Relaxed surfaces of Ag2TiO3 (Cmc21)

Miller indices refer to the conventional cell with roughly a = 10.2 Å, b = 6.7 Å, c = 5.3 Å. A slab's termination, or an adsorbate's site, needn't be the most stable one. Unless it was free, the lattice is the bulk crystal's, which may come from another functional.

A (100) slab (12 Ag, 18 O and 6 Ti atoms), relaxed in r2SCAN:
36
Lattice="5.4255 0 0 0 6.6327 0 0 0 27.4582" pbc="T T F"
O 4.747 1.752 7.332
Ag 3.267 3.191 7.349
Ag 0.554 3.442 7.349
O 2.034 4.881 7.332
Ti 5.213 0.932 8.888
Ti 2.5 5.7 8.888
O 1.635 0.699 8.961
O 4.348 5.934 8.961
Ag 2.402 2.598 10.231
Ag 5.115 4.035 10.231
O 4.684 1.842 10.31
O 1.971 4.791 10.31
Ag 5.177 0.657 12.265
O 1.954 1.515 12.267
O 4.667 5.117 12.267
Ag 2.465 5.975 12.265
Ti 2.501 2.374 13.729
O 4.374 2.585 13.729
O 1.661 4.047 13.729
Ti 5.214 4.259 13.729
Ag 5.177 0.657 15.194
O 1.954 1.515 15.192
O 4.667 5.117 15.192
Ag 2.465 5.975 15.194
O 4.684 1.842 17.149
O 1.971 4.791 17.149
Ag 2.402 2.598 17.227
Ag 5.115 4.035 17.227
O 1.635 0.699 18.497
O 4.348 5.934 18.497
Ti 5.213 0.932 18.57
Ti 2.5 5.7 18.57
O 4.747 1.752 20.126
Ag 3.267 3.191 20.109
Ag 0.554 3.442 20.109
O 2.034 4.881 20.126
